Relaxed surfaces of Ac5C2Br9 (P-1)

Miller indices refer to the conventional cell with roughly a = 9.3 Å, b = 9.4 Å, c = 12.9 Å, alpha = 84.7°, beta = 85.6°, gamma = 61.3°. A slab's termination, or an adsorbate's site, needn't be the most stable one. Unless it was free, the lattice is the bulk crystal's, which may come from another functional.

A (011) slab (20 Ac, 36 Br and 8 C atoms), relaxed in r2SCAN with the first 35 atoms held:
64
Lattice="9.3321 0 0 3.4937 14.8528 0 0 0 31.8992" pbc="T T F"
C 6.471 10.745 12.35
C 7.041 1.606 12.412
Br 3.837 13.602 12.381
Ac 8.863 9.746 12.629
Br 8.658 6.329 12.794
C 6.373 9.543 13.237
Br 7.188 14.647 13.4
Ac 8.77 3.203 13.514
Br 2.742 10.286 13.727
Ac 10.368 14.44 13.824
Br 2.526 3.328 14.429
Ac 6.261 7.488 14.623
Ac 5.55 11.631 14.591
Br 6.07 4.125 14.976
Br 3.175 6.96 15.038
Br 8.745 11.798 15.163
Br 9.141 0.829 15.515
Br 9.008 8.234 15.95
Br 5.381 0.786 16.384
Br 9.271 4.669 16.737
Br 5.509 9.508 16.861
Br 11.946 12.343 16.924
Ac 3.134 4.837 17.308
Ac 2.423 8.98 17.276
Br 6.158 13.14 17.47
Ac 7.648 2.028 18.075
Br 5.942 6.182 18.172
Ac 9.246 13.264 18.385
Br 1.496 1.821 18.499
C 2.311 6.925 18.663
Br 9.358 10.139 19.105
Ac 9.153 6.722 19.271
C 7.481 0.009 19.488
Br 4.847 2.866 19.519
C 2.213 5.723 19.55
Br 8.249 3.007 7.983
Br 4.644 11.503 9.061
Br 4.42 4.155 9.251
Br 4.782 0.469 9.576
Br 7.248 8.146 9.74
Ac 7.19 4.866 10.146
Ac 7.92 0.873 10.164
Br 11.01 8.636 10.56
Ac 6.642 12.745 10.948
Br 1.344 2.184 11.094
Ac 4.718 9.188 11.204
Br 9.797 12.474 11.268
C 7.115 2.828 11.551
Ac 4.589 2.602 12.007
Br 4.887 6.12 12.112
Ac 4.052 13.857 19.622
Br 4 10.641 20.298
C 10.919 13.612 20.334
Br 8.237 3.928 20.725
Ac 4.01 7.258 20.652
Ac 2.057 3.732 20.938
Br 7.396 14.057 20.93
Br 7.043 7.877 21.377
Ac 10.671 11.557 21.629
Ac 6.687 0.713 21.739
Br 10.854 8.366 22.204
Br 0.514 0.862 22.275
Br 4.057 4.992 22.824
Br 10.128 13.399 23.975

A (011) slab (30 Ac, 54 Br and 12 C atoms), relaxed in r2SCAN with the first 33 atoms held:
96
Lattice="9.3321 0 0 3.4937 14.8528 0 0 0 39.0372" pbc="T T F"
Br 9.008 8.234 15.95
Br 5.381 0.786 16.384
Br 9.271 4.669 16.737
Br 5.509 9.508 16.861
Br 11.946 12.343 16.924
Ac 3.134 4.837 17.308
Ac 2.423 8.98 17.276
Br 6.158 13.14 17.47
Ac 7.648 2.028 18.075
Br 5.942 6.182 18.172
Ac 9.246 13.264 18.385
Br 1.496 1.821 18.499
C 2.311 6.925 18.663
Br 9.358 10.139 19.105
Ac 9.153 6.722 19.271
C 7.481 0.009 19.488
Br 4.847 2.866 19.519
C 2.213 5.723 19.55
Ac 4.035 13.863 19.767
Br 3.83 10.446 19.932
C 10.877 13.66 20.375
Br 8.199 3.911 20.538
Ac 3.942 7.32 20.652
Br 7.246 14.403 20.865
Ac 2.046 3.704 20.963
Br 7.03 7.445 21.567
Ac 6.56 0.895 21.729
Ac 10.765 11.605 21.761
Br 10.574 8.242 22.114
Br 7.679 11.077 22.176
Br 0.423 1.063 22.301
Br 4.313 4.946 22.653
Br 4.18 12.351 23.088
Br 8.187 3.038 7.995
Br 4.703 11.437 8.985
Br 4.353 4.183 9.279
Br 4.724 0.503 9.583
Br 7.293 8.165 9.771
Ac 7.857 0.914 10.179
Ac 7.134 4.873 10.177
Br 11.058 8.597 10.512
Ac 6.642 12.735 10.897
Br 1.263 2.277 11.118
Ac 4.73 9.206 11.196
Br 9.776 12.435 11.166
C 7.027 2.85 11.589
Ac 4.503 2.614 12.033
Br 4.854 6.138 12.133
Br 3.773 13.615 12.214
C 6.498 10.76 12.332
C 6.944 1.625 12.445
Ac 8.886 9.68 12.517
Br 8.706 6.279 12.748
C 6.389 9.564 13.214
Br 7.117 14.599 13.383
Ac 8.688 3.194 13.554
Ac 10.309 14.408 13.735
Br 2.734 10.346 13.788
Br 2.498 3.287 14.507
Ac 5.578 11.64 14.547
Ac 6.265 7.512 14.579
Br 6.043 4.14 15.123
Br 3.154 6.967 15.09
Br 8.755 11.794 15.173
Br 9.073 0.774 15.518
Br 9.896 5.056 23.54
Br 4.418 8.82 23.927
Br 3.738 1.534 24.045
Br 10.004 13.586 24.1
Ac 7.6 8.939 24.403
Ac 6.925 13.064 24.364
Br 7.25 2.546 24.451
Ac 2.851 6.227 25.227
Ac 0.992 2.565 25.313
Br 10.434 10.04 25.41
Br 6.078 6.008 25.635
C 6.821 11.031 25.79
Br 4.409 14.31 26.121
C 2.747 4.114 26.508
Ac 4.315 10.883 26.464
Ac 5.118 3.079 26.68
C 6.717 9.84 26.677
Br 9.396 6.742 27.029
C 2.652 2.858 27.325
Br 8.412 14.723 27.411
Ac 8.479 11.405 27.785
Br 3.443 8.073 27.922
Br 8.584 2.843 28.037
Ac 6.57 7.877 28.113
Br 11.483 12.074 28.467
Ac 2.195 0.849 28.621
Ac 1.947 4.774 28.804
Br 5.859 12.457 29.187
Br 5.118 4.917 29.325
Br 8.452 9.248 30.043
Br 1.941 2.639 31.057

A (100) slab (20 Ac, 36 Br and 8 C atoms), relaxed in r2SCAN with the first 33 atoms held:
64
Lattice="9.3908 0 0 1.2036 12.8756 0 0 0 33.8865" pbc="T T F"
Br 4.476 0.314 12.852
Br 3.638 3.821 13.476
Ac 7.437 6.779 13.687
Ac 3.749 10.257 13.855
C 7.328 4.335 14.031
Br 9.63 10.164 14.157
Br 1.074 0.443 14.308
C 7.228 2.859 14.254
Ac 7.129 0.395 14.531
Ac 9.696 3.529 14.738
Br 0.963 6.586 14.685
Br 4.475 7.217 14.663
Ac 5.678 4.059 15.994
Br 6.36 10.424 16.083
Br 4.903 1.105 16.579
Br 7.316 6.909 16.943
Br 2.704 9.85 16.863
Br 2.537 3.967 17.023
Br 9.728 12.712 17.308
Br 8.271 3.394 17.804
Ac 8.953 9.759 17.892
Ac 4.935 10.288 19.148
Br 0.765 6.6 19.224
Br 4.277 7.231 19.202
Ac 6.298 0.547 19.356
Br 2.963 0.499 19.578
C 7.403 10.958 19.632
Br 5.001 3.653 19.729
C 7.303 9.482 19.856
Ac 1.492 3.561 20.031
Ac 7.194 7.038 20.199
Br 1.603 9.996 20.41
Br 8.952 0.628 21.035
Br 2.014 9.051 8.186
Br 7.528 9.788 8.654
Br 4.635 12.72 8.811
Ac 4.555 9.727 9.72
Br 5.564 6.139 10.832
Ac 9.828 9.888 10.852
Br 9.219 6.842 11.002
Ac 1.695 0.218 11.236
Br 7.855 0.157 11.212
Br 0.398 3.286 11.476
C 2.881 10.664 11.467
C 2.848 9.198 11.683
Ac 6.49 3.222 11.941
Ac 2.744 6.799 12.084
Br 6.532 9.621 12.267
Br 8.14 4.186 21.598
Ac 8.177 10.645 21.963
Ac 2.435 6.95 22.065
C 2.393 4.536 22.226
C 2.344 3.072 22.335
Br 4.88 10.488 22.36
Br 5.629 0.728 22.542
Ac 2.353 0.719 22.805
Br 5.404 6.856 22.834
Br 8.827 7.759 22.858
Ac 4.826 3.805 23.022
Ac 0.772 3.973 24.257
Br 9.409 0.889 24.714
Br 2.094 6.652 25.14
Br 7.141 4.189 25.169
Br 3.415 2.416 25.457

A (01-1) slab (20 Ac, 36 Br and 8 C atoms), relaxed in r2SCAN with the first 25 atoms held:
64
Lattice="9.3321 0 0 3.8178 15.7358 0 0 0 29.902" pbc="T T F"
C 6.795 4.322 12.346
Br 3.066 2.879 12.509
Ac 8.084 11.085 12.731
Ac 6.565 14.846 12.817
Br 9.651 15.445 13.121
Br 11.172 10.307 13.229
Br 10.141 5.981 13.574
Ac 6.962 6.453 13.583
Ac 5.874 2.662 14.093
Br 5.384 10.147 14.182
Br 9.069 2.213 14.485
Br 4.168 13.674 14.638
Br 4.161 5.496 14.951
Br 7.972 13.054 15.264
Br 8.585 8.778 15.417
Br 2.938 0.845 15.72
Ac 2.448 8.33 15.809
Ac 1.36 4.538 16.319
Br 7.512 5.01 16.328
Br 6.482 0.685 16.673
Br 11.821 11.283 16.781
Ac 5.575 11.881 17.085
Ac 4.056 15.642 17.171
Br 5.255 8.112 17.393
C 10.859 6.67 17.556
Br 5.818 2.561 8.027
Br 6.341 6.454 8.314
Br 4.183 13.462 8.568
Ac 7.105 13.135 9.212
Br 3.04 9.902 9.446
Br 1.862 4.705 9.514
Ac 5.913 9.17 9.759
Br 3.578 0.322 9.968
Ac 6.653 0.914 10.434
Ac 5.003 4.509 10.377
Br 10.031 12.859 10.409
C 6.312 11.393 10.836
Br 0.213 0.337 11.267
Br 8.382 8.262 11.34
Ac 3.898 12.066 11.534
C 6.751 3.015 11.638
C 6.43 12.72 11.559
Ac 9.286 3.617 11.732
Br 4.514 7.351 11.784
Br 3.718 3.63 18.14
Ac 8.378 7.351 18.235
C 10.905 7.985 18.242
C 5.704 14.001 18.29
Br 9.23 2.727 18.491
Ac 8.215 14.701 18.482
Br 8.095 10.57 18.586
C 5.775 15.302 19.038
Br 11.423 13.85 19.39
Ac 3.304 6.458 19.545
Ac 10.998 10.097 19.484
Br 4.715 10.656 19.898
Ac 2.199 1.731 20.341
Br 6.44 6.25 20.378
Br 5.148 1.138 20.51
Ac 4.995 13.637 20.765
Br 7.979 13.144 21.219
Br 1.677 4.671 21.392
Br 2.451 8.436 21.864
Br 0.956 0.276 22.696

A (01-1) slab (30 Ac, 54 Br and 12 C atoms), relaxed in r2SCAN with the first 27 atoms held:
96
Lattice="9.3321 0 0 3.8178 15.7358 0 0 0 36.6395" pbc="T T F"
Br 2.938 0.845 15.72
Ac 2.448 8.33 15.809
Ac 1.36 4.538 16.319
Br 7.512 5.01 16.328
Br 6.482 0.685 16.673
Br 11.821 11.283 16.781
Ac 5.575 11.881 17.085
Ac 4.056 15.642 17.171
Br 5.255 8.112 17.393
C 10.859 6.67 17.556
Br 3.627 3.527 18.156
Ac 8.467 7.343 18.345
C 10.957 7.98 18.273
Br 8.322 10.992 18.32
Ac 8.177 14.641 18.295
C 5.686 14.004 18.366
Br 9.199 2.721 18.483
C 5.785 15.314 19.083
Br 11.388 13.871 19.246
Ac 3.256 6.341 19.469
Ac 11.069 10.102 19.555
Br 4.822 10.7 19.859
Br 6.344 5.563 19.967
Br 5.313 1.237 20.312
Ac 2.134 1.709 20.321
Ac 4.864 13.653 20.83
Br 9.888 5.403 20.92
Br 5.924 2.552 8.022
Br 6.263 6.481 8.301
Br 4.396 13.493 8.398
Ac 7.25 13.164 9.239
Br 3.011 9.99 9.431
Br 1.915 4.569 9.556
Ac 5.867 9.215 9.746
Br 3.612 0.367 9.999
Br 10.274 13.216 10.035
Ac 6.694 0.872 10.431
Ac 5.053 4.459 10.367
C 6.33 11.427 10.832
Br 0.256 0.274 11.26
Br 8.324 8.233 11.312
Ac 3.906 12.253 11.387
C 6.485 12.744 11.572
C 6.806 2.987 11.656
Br 4.471 7.302 11.735
Ac 9.336 3.57 11.79
C 6.852 4.304 12.332
Br 3.156 2.766 12.622
Ac 7.93 10.972 12.838
Ac 6.624 14.878 12.877
Br 11.055 10.617 13.094
Br 9.73 15.37 13.133
Br 10.155 6.042 13.553
Ac 6.907 6.432 13.551
Ac 5.933 2.648 14.142
Br 5.25 10.058 14.144
Br 9.096 2.124 14.54
Br 4.145 13.74 14.495
Br 4.175 5.458 14.951
Br 7.952 13.038 15.224
Br 8.573 8.793 15.349
Br 8.081 13.238 21.177
Br 8.689 8.955 21.335
Br 8.657 0.753 21.614
Br 3.732 4.082 22.026
Br 3.172 8.256 22
Br 11.318 11.91 22.399
Ac 6.907 3.589 22.548
Br 2.664 0.187 23.031
Ac 9.758 15.532 23.172
Br 6.939 6.605 23.449
Br 5.555 11.663 23.388
Ac 10.066 7.16 23.824
Br 9.691 3.421 23.965
Ac 8.657 10.94 23.953
C 5.98 1.954 24.327
Ac 3.488 2.647 24.868
Br 12.146 14.72 24.945
C 6.012 3.291 24.976
C 10.29 9.273 25.034
Ac 3.478 9.948 25.173
Br 3.206 5.813 25.263
Br 8.302 13.733 25.331
C 10.393 10.568 25.794
Br 6.708 9.15 26.14
Ac 6.104 5.432 26.176
Ac 7.771 1.82 26.316
Br 9.176 5.91 26.606
Br 1.578 1.703 27.093
Ac 10.669 12.723 27.111
Br 4.277 12.107 27.205
Ac 9.621 8.881 27.506
Br 3.292 8.337 27.891
Br 10.2 15.649 28.236
Br 6.838 3.793 28.595
Br 9.474 11.234 29.469

A (001) slab (20 Ac, 36 Br and 8 C atoms), relaxed in r2SCAN with the first 14 atoms held:
64
Lattice="9.3908 0 0 0.4391 16.3775 0 0 0 28.6662" pbc="T T F"
Br 1.204 1.581 13.937
Br 6.119 9.769 13.937
Br 1.402 6.117 14.098
Br 6.317 14.306 14.098
Ac 7.633 0.589 14.338
Br 7.755 3.848 14.333
Ac 7.876 7.106 14.328
Ac 3.157 8.778 14.338
Br 3.279 12.036 14.333
Ac 3.4 15.295 14.328
Br 4.716 1.578 14.568
Br 9.631 9.767 14.568
Br 4.914 6.115 14.729
Br 0.438 14.303 14.729
Br 1.832 1.218 7.833
Br 1.34 6.397 7.927
Br 6.154 14.311 7.887
Ac 3.175 14.738 8.042
Ac 7.775 5.902 8.215
Br 1.132 12.575 8.33
Br 5.179 4.493 8.501
Br 8.744 3.568 10.149
C 7.671 6.754 10.421
C 3.267 14.952 10.419
Br 4.496 11.493 10.6
Ac 2.103 0.989 10.934
Br 0.881 9.511 10.889
Br 5.417 1.342 10.976
Ac 0.845 6.408 11.032
Ac 6.995 9.22 11.021
Ac 5.778 14.53 10.996
Br 4.14 7.588 11.246
Br 9.103 15.787 11.261
Br 8.021 12.235 11.394
Ac 1.768 13.052 11.361
Br 2.934 4.033 11.522
Ac 6.041 4.943 11.493
C 7.757 6.905 11.883
C 3.35 15.064 11.888
C 7.752 0.79 16.783
C 3.208 9.009 16.778
Br 3.184 3.663 17.144
Ac 0.078 2.752 17.174
Ac 4.789 11.021 17.305
Br 7.927 11.837 17.273
Br 1.978 0.107 17.42
Br 6.845 8.286 17.405
Ac 5.274 1.288 17.634
Ac 8.954 14.852 17.645
Br 0.702 6.353 17.69
Ac 4.015 6.707 17.732
Ac 0.779 9.543 17.671
Br 5.676 14.562 17.778
Br 2.061 12.58 18.066
C 7.838 0.941 18.245
C 3.29 9.12 18.247
Br 6.765 4.127 18.517
Br 0.94 3.202 20.165
Br 5.425 11.497 20.336
Ac 7.735 1.793 20.452
Ac 3.383 9.334 20.625
Br 4.778 1.298 20.74
Br 4.286 6.477 20.833
Br 0.403 9.762 20.779

A (001) slab (10 Ac, 18 Br and 4 C atoms), relaxed in r2SCAN with the first 7 atoms held:
32
Lattice="9.3321 0 0 4.504 8.2402 0 0 0 28.6497" pbc="T T F"
Br 8.523 1.815 13.921
Br 4.637 4.164 14.081
Br 5.171 0.41 14.317
Ac 2.37 2.079 14.312
Ac 12.476 6.98 14.321
Br 10.209 4.896 14.552
Br 6.324 7.245 14.712
Br 4.408 4.212 7.89
Ac 3.405 1.383 8.198
Br 7.92 6.671 8.484
Br 5.972 1.139 10.065
C 2.623 1.702 10.391
Br 10.691 5.284 10.811
Ac 9.47 2.274 11.001
Ac 4.105 3.813 11.028
Br 4.639 7.276 11.147
Br 7.198 4.485 11.443
Ac 7.897 7.664 11.53
C 2.506 1.861 11.852
C 12.312 7.124 16.745
Br 7.559 4.366 17.159
Ac 6.79 1.25 17.321
Br 10.138 1.741 17.308
Br 4.023 3.627 17.609
Ac 10.643 5.265 17.66
Ac 5.422 6.697 17.709
Br 8.66 7.827 17.935
C 12.27 7.243 18.207
Br 6.721 2.009 20.318
Ac 12.134 7.414 20.603
Br 10.331 5.01 20.744
Br 5.73 6.805 20.789

A (100) slab (40 Ac, 72 Br and 16 C atoms), relaxed in r2SCAN:
128
Lattice="12.9318 0 0 -1.7481 18.7001 0 0 0 32.3258" pbc="T T F"
Br 11.546 6.822 7.423
Br 10.526 16.198 7.46
Br 6.722 7.09 7.925
Br 9.757 2.571 8.021
Br 8.987 11.995 8.028
Ac 9.189 5.637 8.978
Br 1.888 5.538 9.104
Br 0.941 14.84 9.13
Ac 8.332 14.88 9.14
Br 5.088 13.763 9.999
Br 6.884 0.71 10.211
Br 5.79 4.152 10.167
Br 6.065 10.214 10.227
Ac -0.367 7.514 10.258
Ac 9.151 9.797 10.317
Ac -1.273 16.879 10.284
Ac 9.987 0.498 10.369
Br 0.045 1.473 10.512
Br -0.778 10.863 10.496
Br 2.503 9.321 10.644
C 10.111 7.406 10.686
C 9.182 16.753 10.702
Br 1.561 18.66 10.705
C 8.632 7.31 10.921
C 7.705 16.675 10.918
Ac 2.1 12.566 11.012
Ac 2.856 3.298 11.078
Ac 6.192 7.199 11.056
Ac 5.277 16.563 11.368
Br 9.334 3.675 11.553
Br 8.516 13.043 11.631
Br -0.282 4.948 12.125
Br -1.181 14.362 12.196
Br 2.414 15.453 12.642
Br 3.267 6.147 12.652
Ac 6.496 2.596 12.867
Ac 5.713 11.906 12.909
Ac 9.778 6.553 13.091
Ac 8.916 15.927 13.149
C 3.283 11.837 13.213
C 4.077 2.502 13.257
Br -0.253 8.373 13.45
Br 9.337 10.007 13.443
C 1.801 11.801 13.413
Br 10.159 0.65 13.477
C 2.601 2.474 13.483
Br -1.195 17.748 13.48
Ac -0.657 11.634 13.712
Ac 0.152 2.331 13.779
Br 6.73 5.555 13.805
Br 5.803 8.978 13.788
Ac 3.511 0.071 13.917
Ac 2.712 9.375 13.868
Br 5.909 14.902 13.936
Br 4.89 18.386 13.934
Ac 3.682 4.143 15.197
Ac 2.84 13.441 15.177
Br 10.115 3.953 15.376
Br 9.235 13.319 15.361
Br 0.675 4.593 15.84
Br -0.174 13.898 15.786
Br 9.17 7.513 16.114
Br 8.346 16.905 16.141
Br 6.679 2.766 16.174
Br 3.327 7.255 16.211
Br 5.818 12.003 16.152
Br 2.403 16.564 16.185
Br 12.671 0.871 16.54
Br 11.822 10.176 16.486
Br 3.262 1.449 16.965
Br 2.382 10.815 16.95
Ac 9.657 1.327 17.149
Ac 8.815 10.626 17.129
Ac 8.986 14.697 18.409
Br 5.859 15.082 18.392
Br 4.84 18.567 18.39
Ac 9.785 5.393 18.458
Br 6.694 5.791 18.538
Br 5.767 9.213 18.521
Ac -0.587 12.438 18.547
Ac 0.222 3.134 18.613
C 9.896 12.294 18.842
Br 2.338 14.118 18.849
Br -0.988 15.72 18.846
C 10.696 2.967 18.913
Br 3.16 4.761 18.882
Br -0.182 6.396 18.876
C 9.214 2.931 19.113
C 8.42 12.266 19.069
Ac 2.719 8.216 19.235
Ac 1.833 17.542 19.177
Ac 6.784 2.862 19.417
Ac 6.001 12.173 19.459
Br 9.23 8.621 19.674
Br 8.335 18.015 19.683
Br 0.746 0.406 20.13
Br -0.153 9.821 20.2
Br 3.981 1.725 20.694
Br 3.163 11.093 20.773
Ac 5.472 16.905 20.958
Ac 9.641 11.47 21.248
Ac 10.397 2.203 21.314
Ac 6.305 7.569 21.27
C 3.865 7.458 21.404
C 3.044 16.793 21.408
C 2.386 7.363 21.64
Br 9.188 14.808 21.621
C 1.567 16.716 21.624
Br 9.994 5.448 21.682
Br 0.343 3.906 21.829
Br -0.48 13.296 21.814
Ac 3.346 4.972 22.009
Ac 2.51 14.271 21.957
Ac -0.91 16.589 22.042
Br 6.432 4.555 22.099
Ac -0.068 7.254 22.068
Br 5.613 14.059 22.115
Br 6.707 10.617 22.159
Br 7.409 1.005 22.327
Br 10.609 9.231 23.222
Ac 2.416 18.588 23.186
Br 9.808 18.629 23.196
Ac 3.308 9.131 23.348
Br 3.51 2.773 24.298
Br 2.74 12.198 24.305
Br 5.775 7.679 24.4
Br 0.951 7.946 24.903
Br 0.223 17.27 24.866

A (111) slab (20 Ac, 36 Br and 8 C atoms), relaxed in r2SCAN with the first 34 atoms held:
64
Lattice="9.5505 0 0 -4.6365 14.5367 0 0 0 32.3782" pbc="T T F"
C 0.18 2.548 12.259
C 5.16 7.787 12.993
Ac 2.832 8.981 13.156
Br 3.25 12.589 13.185
Ac 0.387 4.741 13.402
Ac 8.105 1.223 13.747
C 5.355 9.101 13.684
Br 3.311 3.79 13.853
Br 5.003 0.463 14.074
Br -0.703 7.875 14.08
Br 6.859 4.366 14.307
Ac 5.625 11.29 14.795
Br 1.393 0.06 14.86
Br -0.741 11.44 15.027
Ac 5.993 7.257 15.4
Br 2.638 6.87 15.594
Br 0.311 3.294 16.189
Br 2.768 10.562 16.189
Br 2.898 14.255 16.784
Ac -0.457 13.867 16.978
Br 6.277 9.685 17.352
Br -0.77 6.528 17.518
Ac -0.088 9.835 17.583
Br 3.314 2.222 18.071
Br 5.17 6.125 18.305
Br -3.311 13.25 18.299
Br 6.862 2.798 18.525
Ac 2.068 5.365 18.631
C 0.182 12.024 18.695
Ac 0.236 1.847 18.976
Br 2.286 8.536 19.193
Ac 2.704 12.144 19.222
C 0.376 13.337 19.386
C 0.442 4.04 20.119
Br 8.441 0.496 8.024
Br 2.479 2.788 9.368
Ac -0.587 2.934 9.887
Br 4.495 10.229 10.189
Ac 4.519 13.532 10.554
Br -1.685 6.049 10.66
Br 6.021 2.495 11.038
Br 0.518 10.012 11.171
Br 2.086 6.427 11.276
C -0.032 1.193 11.597
Br -2.37 12.546 11.719
Ac -2.507 9.14 11.759
Ac 5.004 5.588 11.947
Ac 2.501 1.332 12.193
Br -1.449 8.884 20.215
Ac 7.644 5.197 20.447
Ac 5.208 0.959 20.636
C 0.649 5.377 20.768
Ac -1.295 12.026 20.89
Br 8.114 0.016 20.962
Br 5.185 11.139 21.05
Br 4.178 4.093 21.225
Br 2.009 0.74 21.338
Ac 0.872 7.548 21.958
Br 1.405 10.765 21.977
Ac 1.279 3.616 22.487
Br 7.714 3.13 22.796
Br -1.854 6.912 23.104
Br -0.014 13.894 23.145
Br 2.08 5.996 24.268

A (101) slab (20 Ac, 36 Br and 8 C atoms), relaxed in r2SCAN with the first 24 atoms held:
64
Lattice="9.3908 0 0 -3.2723 14.9918 0 0 0 29.8554" pbc="T T F"
C -1.549 9.422 12.363
Br 2.042 8.19 12.49
Ac 1.202 1.423 12.577
Br 5.878 4.255 12.859
Br -0.001 4.796 13.185
Br 7.451 0.784 13.389
Ac -1.45 11.637 13.477
Br 4.605 11.475 13.637
Br 0.523 14.87 13.73
Ac -0.727 7.783 14.168
Br 5.155 7.541 14.37
Br 2.84 3.293 14.928
Br 1.204 10.789 14.928
Br -2.747 14.036 15.485
Ac 3.134 13.794 15.688
Br 1.885 6.708 16.125
Br -2.198 10.102 16.218
Ac 3.857 9.94 16.378
Br 7.619 5.801 16.466
Br 5.68 1.789 16.67
Br -0.199 2.33 16.996
Ac 4.477 5.163 17.278
Br 0.365 13.387 17.365
C 3.956 12.156 17.492
Br 1.662 0.833 6.901
Br 5.218 3.355 8.404
Ac 2.142 3.208 8.777
Br -2.241 10.649 8.894
Br 2.342 14.471 8.969
Br 0.928 6.227 9.3
Br 3.119 10.008 9.346
Ac -0.663 14.295 9.344
Br 4.673 6.558 10.005
Br 8.591 2.629 10.16
Ac 0.151 9.392 10.347
C 2.727 1.469 10.502
Ac 7.589 5.823 10.781
Ac 5.249 1.681 11.103
C 2.859 2.801 11.187
Ac 5.406 9.246 11.433
Br 0.744 12.227 11.362
Br -2.886 13.602 11.373
C -1.653 8.075 11.74
Ac 3.005 5.011 12.264
Ac 2.691 1.571 17.602
C 4.043 13.503 18.095
Ac 6.474 12.498 18.235
Br 1.5 9.439 18.359
Br 5.235 7.998 18.504
C 2.807 3.814 18.677
Ac 0.381 4.85 18.732
Ac 7.409 0.688 19.197
C 2.888 5.186 19.335
Ac 2.31 12.216 19.629
Br 0.958 0.116 19.821
Br 6.472 4.026 19.775
Br 4.378 0.599 20.197
Ac 2.802 7.489 20.306
Br -0.814 11.615 20.416
Br -0.157 7.142 20.762
Ac 3.527 3.439 20.996
Br 0.548 3.397 21.606
Br 3.71 10.154 21.58
Br 3.874 13.967 21.743

A (110) slab (40 Ac, 72 Br and 16 C atoms), relaxed in r2SCAN:
128
Lattice="12.9318 0 0 -0.2899 19.0988 0 0 0 31.8238" pbc="T T F"
Br 5.328 0.351 7.819
Br 5.076 9.745 7.777
Br 0.821 18.444 7.769
Br 3.89 4.49 8.18
Br 3.64 13.979 8.21
Br 8.869 17.54 8.616
Br 9.197 8.174 8.684
Ac 3.225 17.073 9.099
Ac 3.481 7.407 9.3
Br 0.178 6.519 9.884
Br 0.826 2.851 10.033
Br 0.561 12.254 10.114
Br -0.202 15.794 10.074
Br 9.998 2.599 10.185
Ac 3.826 2.04 10.267
Br 6.716 6.111 10.342
Br 9.685 12.061 10.321
Ac 3.609 11.686 10.388
Ac 6.726 9.282 10.463
Br 6.481 15.546 10.462
Ac 6.558 18.692 10.528
Ac 9.92 5.717 10.638
Ac 9.656 15.267 10.731
Ac 0.166 18.926 10.781
C 4.265 9.22 10.945
C 2.777 9.263 10.932
C 4.108 18.697 10.935
C 2.611 18.79 10.89
Ac 0.316 9.382 11.171
Br 6.711 2.57 11.643
Br 6.45 12.123 11.821
Br 3.168 15.145 11.827
Br 3.449 5.632 11.883
Br 9.95 18.182 12.062
Br 10.241 8.518 12.177
Ac 0.355 4.556 12.717
Ac 0.095 14.152 12.78
C 10.842 4.875 12.935
C 10.587 14.432 13.042
C 9.369 5.063 13.084
C 9.121 14.647 13.205
Ac 3.646 8.595 13.328
Ac 3.369 18.119 13.267
Ac 9.782 2.501 13.357
Ac 6.937 5.309 13.411
Br 6.808 8.494 13.446
Br 12.744 1.643 13.45
Br 3.367 2.318 13.496
Ac 9.518 12.102 13.478
Ac 6.702 14.928 13.539
Br 3.121 11.831 13.6
Br 6.557 18.081 13.558
Br 12.509 11.224 13.671
Br 0.284 17.232 13.67
Br 0.599 7.643 13.829
Ac 10.548 6.482 14.926
Ac 10.368 16.044 15.035
Br 4.232 5.878 15.314
Br 6.814 2.85 15.355
Br 3.966 15.401 15.401
Br 6.594 12.464 15.486
Br 10.129 0.024 15.552
Br 9.809 9.539 15.569
Br 0.841 4.616 15.866
Br 0.472 14.392 15.957
Br 7.651 6.544 16.337
Br 4.436 9.47 16.254
Br 4.117 18.984 16.271
Br 10.279 3.607 16.422
Br 10.013 13.13 16.51
Br 7.431 16.158 16.469
Ac 3.877 2.964 16.789
Ac 3.697 12.527 16.898
Br 0.714 11.365 17.995
Br 1.029 1.776 18.154
Br 11.124 7.177 18.224
Br 1.736 7.784 18.153
Br 7.688 0.927 18.266
Ac 7.543 4.08 18.285
Ac 4.727 6.907 18.346
Br 10.879 16.691 18.328
Br 7.437 10.514 18.378
Ac 7.308 13.699 18.413
Br 1.501 17.365 18.373
Ac 10.599 10.413 18.496
Ac 4.463 16.507 18.466
Ac 10.876 0.89 18.557
C 5.124 4.361 18.619
C 4.876 13.945 18.74
C 3.658 4.577 18.782
C 3.403 14.133 18.889
Ac 1.218 4.856 19.044
Ac 0.959 14.452 19.107
Br 4.004 10.49 19.647
Br 4.295 0.826 19.761
Br 10.796 13.377 19.941
Br 11.077 3.863 19.996
Br 7.795 6.885 20.003
Br 7.534 16.438 20.18
Ac 0.997 9.626 20.653
C 11.635 0.218 20.933
C 10.137 0.311 20.889
C 11.468 9.745 20.892
C 9.98 9.788 20.878
Ac 1.147 0.082 21.043
Ac 4.589 3.742 21.093
Ac 4.325 13.291 21.186
Ac 7.687 0.316 21.296
Br 7.764 3.462 21.362
Ac 10.637 7.322 21.435
Ac 7.519 9.727 21.361
Br 4.56 6.947 21.503
Br 7.529 12.897 21.482
Br 4.247 16.41 21.638
Ac 10.419 16.968 21.557
Br 0.752 6.754 21.71
Br 1.515 3.214 21.75
Br 0.487 16.157 21.791
Br 1.136 12.489 21.94
Ac 10.764 11.602 22.524
Ac 11.02 1.935 22.725
Br 5.048 10.834 23.14
Br 5.376 1.468 23.208
Br 10.605 5.029 23.613
Br 10.355 14.518 23.644
Br 9.169 9.263 24.047
Br 8.917 18.657 24.005
Br 0.492 0.564 24.054
